Relaxed surfaces of CsIrPtAsSi (Imm2)

Miller indices refer to the conventional cell with roughly a = 4.0 Å, b = 4.0 Å, c = 14.7 Å. A slab's termination, or an adsorbate's site, needn't be the most stable one. Unless it was free, the lattice is the bulk crystal's, which may come from another functional.

A (001) slab (4 As, 4 Cs, 4 Ir, 4 Pt and 4 Si atoms), relaxed in PBEsol with the first 6 atoms held:
20
Lattice="5.6236 0 0 0.0117 5.6236 0 0 0 31.1281" pbc="T T F"
As 0 0 13.296
As 2.818 2.812 13.296
Cs 2.812 0 15.564
Cs 0.006 2.812 15.564
Si 0 0 17.884
Si 2.818 2.812 17.884
Cs 0 0 8.412
Si 2.812 0 10.509
Si 0.006 2.812 10.509
Ir 1.409 1.406 11.849
Pt 4.219 1.407 11.821
Pt 1.416 4.216 11.821
Ir 4.226 4.217 11.849
Pt 1.408 1.405 19.19
Ir 4.22 1.406 19.216
Ir 1.415 4.217 19.216
Pt 4.227 4.219 19.19
As 2.812 0 20.673
As 0.006 2.812 20.673
Cs 2.818 2.812 22.643

A (001) slab (2 As, 2 Cs, 2 Ir, 2 Pt and 2 Si atoms), relaxed in PBEsol with the first 4 atoms held:
10
Lattice="3.9723 0 0 0 3.9806 0 0 0 28.8601" pbc="T T F"
Pt 1.986 0 11.817
Ir 0 1.99 11.846
As 0 0 13.296
Cs 1.986 1.99 15.564
Cs 0 0 8.43
Si 1.986 1.99 10.502
Si 0 0 17.901
Ir 1.986 0 19.232
Pt 0 1.99 19.207
As 1.986 1.99 20.688
